Relaxed structures from a DFT study of Ta(NH3)I adsorbed on N-terminated ε-TaN(10-11)

They can include metastable forms and reference structures, such as a clean host or a free molecule. Learned potentials proposed many of the starting structures, and made any amorphous part.

A slab (H3IN49Ta49), relaxed in rev-vdW-DF2 with the first 56 atoms held:
102
Lattice="10.7408 0 0 0 10.4199 0 0 0 25" pbc="T T F"
N 3.712 1.023 6
N 9.083 3.628 6
N 3.712 6.233 6
N 9.083 8.838 6
Ta 5.541 0 6.553
Ta 0.17 2.605 6.553
Ta 5.541 5.21 6.553
Ta 0.17 7.815 6.553
Ta 2.224 0 6.961
N 7.594 0.559 6.961
Ta 7.594 2.605 6.961
N 2.224 3.164 6.961
Ta 2.224 5.21 6.961
N 7.594 5.769 6.961
Ta 7.594 7.815 6.961
N 2.224 8.374 6.961
Ta 9.648 0 7.369
Ta 4.277 2.605 7.369
Ta 9.648 5.21 7.369
Ta 4.277 7.815 7.369
N 0.735 1.023 7.922
N 6.106 3.628 7.922
N 0.735 6.233 7.922
N 6.106 8.838 7.922
N 5.292 1.023 8.447
N 10.662 3.628 8.447
N 5.292 6.233 8.447
N 10.662 8.838 8.447
Ta 7.12 0 9
Ta 1.75 2.605 9
Ta 7.12 5.21 9
Ta 1.75 7.815 9
Ta 3.803 0 9.408
N 9.174 0.559 9.408
Ta 9.174 2.605 9.408
N 3.803 3.164 9.408
Ta 3.803 5.21 9.408
N 9.174 5.769 9.408
Ta 9.174 7.815 9.408
N 3.803 8.374 9.408
Ta 0.486 0 9.816
Ta 5.857 2.605 9.816
Ta 0.486 5.21 9.816
Ta 5.857 7.815 9.816
N 2.315 1.023 10.369
N 7.685 3.628 10.369
N 2.315 6.233 10.369
N 7.685 8.838 10.369
N 6.872 1.023 10.894
N 1.501 3.628 10.894
N 6.872 6.233 10.894
N 1.501 8.838 10.894
Ta 8.7 0 11.447
Ta 3.33 2.605 11.447
Ta 8.7 5.21 11.447
Ta 3.33 7.815 11.447
N 0.022 5.773 11.835
N 0.016 0.563 11.86
Ta 0.022 2.605 11.866
N 5.378 3.155 11.851
Ta 5.382 5.199 11.854
Ta 0.017 7.808 11.855
N 5.382 8.356 11.858
Ta 5.399 10.395 11.85
Ta 2.073 0 12.271
Ta 7.429 2.598 12.266
Ta 2.077 5.197 12.269
Ta 7.438 7.824 12.265
N 3.917 1.006 12.789
N 9.249 3.629 12.786
N 3.899 6.225 12.802
N 9.273 8.842 12.804
N 8.425 1.013 13.349
N 3.068 3.574 13.342
N 8.398 6.223 13.331
N 3.033 8.806 13.346
Ta 10.348 0.038 13.94
Ta 4.991 2.581 13.921
Ta 10.264 5.251 13.866
Ta 4.986 7.789 13.939
N 1.657 0.605 14.332
Ta 1.516 2.612 14.296
N 7 3.165 14.345
Ta 6.873 5.188 14.278
N 1.62 5.775 14.278
Ta 1.485 7.83 14.303
N 7.004 8.399 14.319
Ta 6.879 10.407 14.27
Ta 3.73 0.018 14.595
Ta 9.083 2.675 14.59
Ta 9.102 7.852 14.606
Ta 3.705 5.139 14.681
N 5.409 6.176 15.136
N 5.377 0.958 15.166
N 0.008 8.839 15.159
N 10.711 3.695 15.345
Ta 1.191 5.034 16.125
I 3.523 4.711 17.631
H 9.765 5.249 17.869
N 0.02 5.215 18.118
H 0.237 6.082 18.619
H 0.162 4.441 18.777

A slab (H3IN49Ta49), relaxed in rev-vdW-DF2 with the first 56 atoms held:
102
Lattice="10.7408 0 0 0 10.4199 0 0 0 25" pbc="T T F"
N 3.712 1.023 6
N 9.083 3.628 6
N 3.712 6.233 6
N 9.083 8.838 6
Ta 5.541 0 6.553
Ta 0.17 2.605 6.553
Ta 5.541 5.21 6.553
Ta 0.17 7.815 6.553
Ta 2.224 0 6.961
N 7.594 0.559 6.961
Ta 7.594 2.605 6.961
N 2.224 3.164 6.961
Ta 2.224 5.21 6.961
N 7.594 5.769 6.961
Ta 7.594 7.815 6.961
N 2.224 8.374 6.961
Ta 9.648 0 7.369
Ta 4.277 2.605 7.369
Ta 9.648 5.21 7.369
Ta 4.277 7.815 7.369
N 0.735 1.023 7.922
N 6.106 3.628 7.922
N 0.735 6.233 7.922
N 6.106 8.838 7.922
N 5.292 1.023 8.447
N 10.662 3.628 8.447
N 5.292 6.233 8.447
N 10.662 8.838 8.447
Ta 7.12 0 9
Ta 1.75 2.605 9
Ta 7.12 5.21 9
Ta 1.75 7.815 9
Ta 3.803 0 9.408
N 9.174 0.559 9.408
Ta 9.174 2.605 9.408
N 3.803 3.164 9.408
Ta 3.803 5.21 9.408
N 9.174 5.769 9.408
Ta 9.174 7.815 9.408
N 3.803 8.374 9.408
Ta 0.486 0 9.816
Ta 5.857 2.605 9.816
Ta 0.486 5.21 9.816
Ta 5.857 7.815 9.816
N 2.315 1.023 10.369
N 7.685 3.628 10.369
N 2.315 6.233 10.369
N 7.685 8.838 10.369
N 6.872 1.023 10.894
N 1.501 3.628 10.894
N 6.872 6.233 10.894
N 1.501 8.838 10.894
Ta 8.7 0 11.447
Ta 3.33 2.605 11.447
Ta 8.7 5.21 11.447
Ta 3.33 7.815 11.447
N 0.019 0.567 11.827
Ta 5.397 5.187 11.849
Ta 0.015 2.607 11.853
N 5.384 3.147 11.861
N 0.012 5.762 11.86
Ta 0.029 7.804 11.869
N 5.379 8.367 11.851
Ta 5.383 10.414 11.857
Ta 7.437 2.61 12.27
Ta 2.069 5.209 12.271
Ta 7.435 7.809 12.275
Ta 2.075 10.4 12.254
N 3.892 1.028 12.791
N 9.269 3.632 12.808
N 3.915 6.223 12.782
N 9.253 8.837 12.786
N 8.394 1.008 13.338
N 3.053 3.606 13.327
N 8.427 6.22 13.363
N 3.073 8.781 13.401
Ta 10.271 0.042 13.855
Ta 4.973 2.586 13.942
Ta 10.351 5.242 13.946
Ta 5.005 7.783 13.908
N 1.579 0.598 14.187
Ta 1.499 2.629 14.297
N 7.005 3.181 14.323
Ta 6.879 5.189 14.27
N 1.661 5.766 14.341
Ta 1.497 7.787 14.297
N 7.01 8.389 14.345
Ta 6.851 10.407 14.287
Ta 9.106 2.629 14.61
Ta 3.728 5.221 14.587
Ta 9.126 7.895 14.598
Ta 3.639 0.007 14.671
N 5.371 0.947 15.164
N 0.004 3.617 15.189
N 5.382 6.175 15.16
N 0.034 8.919 15.324
Ta 1.135 0.032 16.09
I 3.105 8.557 16.96
H 0.586 2.375 17.366
N 1.032 1.545 17.789
H 1.981 1.828 18.06
H 0.516 1.294 18.641

A slab (H3IN49Ta49), relaxed in rev-vdW-DF2 with the first 56 atoms held:
102
Lattice="10.7408 0 0 0 10.4199 0 0 0 25" pbc="T T F"
N 3.712 1.023 6
N 9.083 3.628 6
N 3.712 6.233 6
N 9.083 8.838 6
Ta 5.541 0 6.553
Ta 0.17 2.605 6.553
Ta 5.541 5.21 6.553
Ta 0.17 7.815 6.553
Ta 2.224 0 6.961
N 7.594 0.559 6.961
Ta 7.594 2.605 6.961
N 2.224 3.164 6.961
Ta 2.224 5.21 6.961
N 7.594 5.769 6.961
Ta 7.594 7.815 6.961
N 2.224 8.374 6.961
Ta 9.648 0 7.369
Ta 4.277 2.605 7.369
Ta 9.648 5.21 7.369
Ta 4.277 7.815 7.369
N 0.735 1.023 7.922
N 6.106 3.628 7.922
N 0.735 6.233 7.922
N 6.106 8.838 7.922
N 5.292 1.023 8.447
N 10.662 3.628 8.447
N 5.292 6.233 8.447
N 10.662 8.838 8.447
Ta 7.12 0 9
Ta 1.75 2.605 9
Ta 7.12 5.21 9
Ta 1.75 7.815 9
Ta 3.803 0 9.408
N 9.174 0.559 9.408
Ta 9.174 2.605 9.408
N 3.803 3.164 9.408
Ta 3.803 5.21 9.408
N 9.174 5.769 9.408
Ta 9.174 7.815 9.408
N 3.803 8.374 9.408
Ta 0.486 0 9.816
Ta 5.857 2.605 9.816
Ta 0.486 5.21 9.816
Ta 5.857 7.815 9.816
N 2.315 1.023 10.369
N 7.685 3.628 10.369
N 2.315 6.233 10.369
N 7.685 8.838 10.369
N 6.872 1.023 10.894
N 1.501 3.628 10.894
N 6.872 6.233 10.894
N 1.501 8.838 10.894
Ta 8.7 0 11.447
Ta 3.33 2.605 11.447
Ta 8.7 5.21 11.447
Ta 3.33 7.815 11.447
N 0.021 5.782 11.839
Ta 5.397 10.394 11.85
N 0.015 0.559 11.855
Ta 0.021 2.602 11.86
N 5.384 3.155 11.855
Ta 5.385 5.198 11.855
Ta 0.021 7.815 11.858
N 5.382 8.356 11.859
Ta 7.437 2.6 12.27
Ta 2.074 5.203 12.262
Ta 7.431 7.815 12.269
Ta 2.073 10.415 12.268
N 3.914 1.005 12.79
N 9.264 3.637 12.788
N 3.893 6.228 12.791
N 9.264 8.839 12.807
N 8.42 1.012 13.35
N 3.07 3.576 13.331
N 8.402 6.223 13.34
N 3.036 8.8 13.339
Ta 10.346 0.041 13.934
Ta 4.993 2.578 13.927
Ta 10.284 5.268 13.889
Ta 4.976 7.786 13.935
N 1.613 5.796 14.248
N 1.649 0.588 14.322
Ta 1.526 2.596 14.279
N 7.015 3.177 14.335
Ta 6.857 5.189 14.282
N 6.992 8.391 14.322
Ta 6.873 10.403 14.268
Ta 1.505 7.86 14.368
Ta 3.725 0.001 14.592
Ta 9.13 2.684 14.589
Ta 9.091 7.859 14.608
Ta 3.694 5.138 14.659
N 5.381 0.953 15.163
N 5.36 6.143 15.166
N 10.697 8.871 15.163
N 0.03 3.681 15.331
Ta 1.26 5.092 16.136
I 1.942 7.427 17.463
H 2.505 3.309 17.806
H 0.906 2.905 17.924
N 1.562 3.694 17.944
H 1.527 4.123 18.874

A slab (H3IN49Ta49), relaxed in rev-vdW-DF2 with the first 56 atoms held:
102
Lattice="10.7408 0 0 0 10.4199 0 0 0 25" pbc="T T F"
N 3.712 1.023 6
N 9.083 3.628 6
N 3.712 6.233 6
N 9.083 8.838 6
Ta 5.541 0 6.553
Ta 0.17 2.605 6.553
Ta 5.541 5.21 6.553
Ta 0.17 7.815 6.553
Ta 2.224 0 6.961
N 7.594 0.559 6.961
Ta 7.594 2.605 6.961
N 2.224 3.164 6.961
Ta 2.224 5.21 6.961
N 7.594 5.769 6.961
Ta 7.594 7.815 6.961
N 2.224 8.374 6.961
Ta 9.648 0 7.369
Ta 4.277 2.605 7.369
Ta 9.648 5.21 7.369
Ta 4.277 7.815 7.369
N 0.735 1.023 7.922
N 6.106 3.628 7.922
N 0.735 6.233 7.922
N 6.106 8.838 7.922
N 5.292 1.023 8.447
N 10.662 3.628 8.447
N 5.292 6.233 8.447
N 10.662 8.838 8.447
Ta 7.12 0 9
Ta 1.75 2.605 9
Ta 7.12 5.21 9
Ta 1.75 7.815 9
Ta 3.803 0 9.408
N 9.174 0.559 9.408
Ta 9.174 2.605 9.408
N 3.803 3.164 9.408
Ta 3.803 5.21 9.408
N 9.174 5.769 9.408
Ta 9.174 7.815 9.408
N 3.803 8.374 9.408
Ta 0.486 0 9.816
Ta 5.857 2.605 9.816
Ta 0.486 5.21 9.816
Ta 5.857 7.815 9.816
N 2.315 1.023 10.369
N 7.685 3.628 10.369
N 2.315 6.233 10.369
N 7.685 8.838 10.369
N 6.872 1.023 10.894
N 1.501 3.628 10.894
N 6.872 6.233 10.894
N 1.501 8.838 10.894
Ta 8.7 0 11.447
Ta 3.33 2.605 11.447
Ta 8.7 5.21 11.447
Ta 3.33 7.815 11.447
Ta 0.027 2.579 11.85
N 5.392 8.387 11.839
Ta 5.391 0.001 11.858
N 0.011 0.541 11.859
N 5.385 3.164 11.855
Ta 5.392 5.208 11.86
N 0.013 5.76 11.855
Ta 0.014 7.803 11.855
Ta 2.061 0 12.268
Ta 7.443 2.6 12.268
Ta 2.066 5.206 12.27
Ta 7.444 7.808 12.262
N 3.893 1.024 12.807
N 9.285 3.61 12.79
N 3.893 6.242 12.788
N 9.263 8.833 12.791
N 8.407 0.986 13.339
N 8.44 6.181 13.332
N 3.032 8.828 13.34
N 3.05 3.617 13.35
Ta 4.976 2.646 13.934
Ta 10.364 5.183 13.926
Ta 4.913 7.874 13.888
Ta 10.347 10.392 13.935
N 6.984 8.401 14.247
N 1.621 0.576 14.322
Ta 1.502 2.588 14.267
N 7.021 3.194 14.322
Ta 6.895 5.201 14.28
N 1.644 5.783 14.335
Ta 1.486 7.794 14.281
Ta 6.876 0.046 14.368
Ta 3.72 0.044 14.608
Ta 9.096 2.606 14.591
Ta 3.76 5.29 14.589
Ta 9.064 7.743 14.66
N 5.326 1.056 15.163
N 0.011 3.558 15.162
N 10.73 8.748 15.166
N 5.398 6.288 15.332
Ta 6.628 7.698 16.137
I 7.312 10.031 17.465
H 6.411 5.432 17.822
H 7.908 6.107 18.01
N 6.905 6.321 17.964
H 6.622 6.704 18.872

A slab (H3IN49Ta49), relaxed in rev-vdW-DF2 with the first 56 atoms held:
102
Lattice="10.7408 0 0 0 10.4199 0 0 0 25" pbc="T T F"
N 3.712 1.023 6
N 9.083 3.628 6
N 3.712 6.233 6
N 9.083 8.838 6
Ta 5.541 0 6.553
Ta 0.17 2.605 6.553
Ta 5.541 5.21 6.553
Ta 0.17 7.815 6.553
Ta 2.224 0 6.961
N 7.594 0.559 6.961
Ta 7.594 2.605 6.961
N 2.224 3.164 6.961
Ta 2.224 5.21 6.961
N 7.594 5.769 6.961
Ta 7.594 7.815 6.961
N 2.224 8.374 6.961
Ta 9.648 0 7.369
Ta 4.277 2.605 7.369
Ta 9.648 5.21 7.369
Ta 4.277 7.815 7.369
N 0.735 1.023 7.922
N 6.106 3.628 7.922
N 0.735 6.233 7.922
N 6.106 8.838 7.922
N 5.292 1.023 8.447
N 10.662 3.628 8.447
N 5.292 6.233 8.447
N 10.662 8.838 8.447
Ta 7.12 0 9
Ta 1.75 2.605 9
Ta 7.12 5.21 9
Ta 1.75 7.815 9
Ta 3.803 0 9.408
N 9.174 0.559 9.408
Ta 9.174 2.605 9.408
N 3.803 3.164 9.408
Ta 3.803 5.21 9.408
N 9.174 5.769 9.408
Ta 9.174 7.815 9.408
N 3.803 8.374 9.408
Ta 0.486 0 9.816
Ta 5.857 2.605 9.816
Ta 0.486 5.21 9.816
Ta 5.857 7.815 9.816
N 2.315 1.023 10.369
N 7.685 3.628 10.369
N 2.315 6.233 10.369
N 7.685 8.838 10.369
N 6.872 1.023 10.894
N 1.501 3.628 10.894
N 6.872 6.233 10.894
N 1.501 8.838 10.894
Ta 8.7 0 11.447
Ta 3.33 2.605 11.447
Ta 8.7 5.21 11.447
Ta 3.33 7.815 11.447
N 0.021 0.572 11.839
Ta 5.397 5.184 11.85
Ta 0.021 2.605 11.858
N 5.381 3.146 11.859
N 0.015 5.77 11.855
Ta 0.021 7.812 11.86
N 5.384 8.365 11.855
Ta 5.385 10.409 11.855
Ta 7.431 2.605 12.269
Ta 2.073 5.205 12.268
Ta 7.437 7.811 12.27
Ta 2.074 10.413 12.262
N 3.893 1.018 12.791
N 9.264 3.629 12.807
N 3.914 6.215 12.79
N 9.264 8.847 12.788
N 8.402 1.013 13.34
N 3.036 3.59 13.339
N 3.07 8.786 13.332
N 8.42 6.222 13.35
Ta 10.283 0.059 13.888
Ta 4.976 2.576 13.935
Ta 10.346 5.251 13.935
Ta 4.994 7.788 13.926
N 1.613 0.585 14.246
N 6.992 3.181 14.322
Ta 6.873 5.192 14.268
N 1.65 5.8 14.322
Ta 1.525 7.807 14.28
N 7.015 8.387 14.335
Ta 6.857 10.399 14.282
Ta 1.506 2.65 14.369
Ta 9.091 2.649 14.608
Ta 3.725 5.211 14.591
Ta 9.13 7.895 14.589
Ta 3.693 10.348 14.66
N 5.36 0.933 15.166
N 10.697 3.661 15.163
N 5.381 6.163 15.162
N 0.028 8.893 15.331
Ta 1.258 10.303 16.137
I 1.939 2.217 17.465
H 1.026 8.047 17.835
H 2.53 8.71 18.014
N 1.529 8.933 17.97
H 1.252 9.325 18.876
